Relaxed structures: SrFI on MoO3

In the stack, the two sheets are strained by up to about 3% to share a cell.

The stack (F8I8Mo10O30Sr8), relaxed in r2SCAN+rVV10:
64
Lattice="8.3575 0 0 0.1818 8.4908 0 0 0 29.4723" pbc="T T F"
O 5.818 1.156 7.007
O 2.509 2.853 7.006
O 7.562 4.554 7.007
O 4.255 6.251 7.008
O 0.947 7.949 7.008
Mo 5.768 1.056 8.673
Mo 2.458 2.757 8.672
Mo 7.51 4.455 8.672
Mo 4.204 6.152 8.674
Mo 0.898 7.85 8.674
O 1.661 1.201 8.936
O 6.712 2.9 8.934
O 3.405 4.597 8.935
O 8.457 6.296 8.936
O 5.15 7.993 8.935
O 7.531 0.423 9.195
O 4.223 2.121 9.195
O 0.916 3.82 9.193
O 5.967 5.518 9.195
O 2.661 7.216 9.195
O 5.88 1.274 11.084
O 2.569 2.975 11.083
O 7.624 4.672 11.089
O 4.316 6.369 11.092
O 1.008 8.067 11.092
O 3.387 0.494 11.345
O 5.135 3.896 11.345
O 1.828 5.592 11.348
O 6.877 7.29 11.349
O 0.082 2.195 11.354
Mo 7.642 0.64 11.614
Mo 4.335 2.34 11.591
Mo 1.028 4.039 11.612
Mo 6.08 5.735 11.612
Mo 2.772 7.432 11.616
O 7.585 0.539 13.281
O 4.272 2.233 13.256
O 0.983 3.944 13.279
O 6.041 5.629 13.279
O 2.718 7.34 13.283
I 0.357 2.288 16.47
I 4.541 2.295 16.519
I 0.444 6.535 16.452
I 4.621 6.542 16.471
Sr 2.399 0.169 18.124
Sr 6.581 0.168 18.124
Sr 2.489 4.417 18.125
Sr 6.671 4.416 18.124
F 0.311 0.168 19.475
F 4.49 0.167 19.479
F 2.442 2.293 19.468
F 6.628 2.293 19.47
F 0.402 4.417 19.475
F 4.581 4.419 19.478
F 2.534 6.538 19.466
F 6.716 6.538 19.466
Sr 0.356 2.293 20.819
Sr 4.534 2.293 20.815
Sr 0.446 6.538 20.82
Sr 4.625 6.538 20.819
I 2.399 0.17 22.472
I 6.578 0.17 22.472
I 2.49 4.416 22.472
I 6.669 4.416 22.472
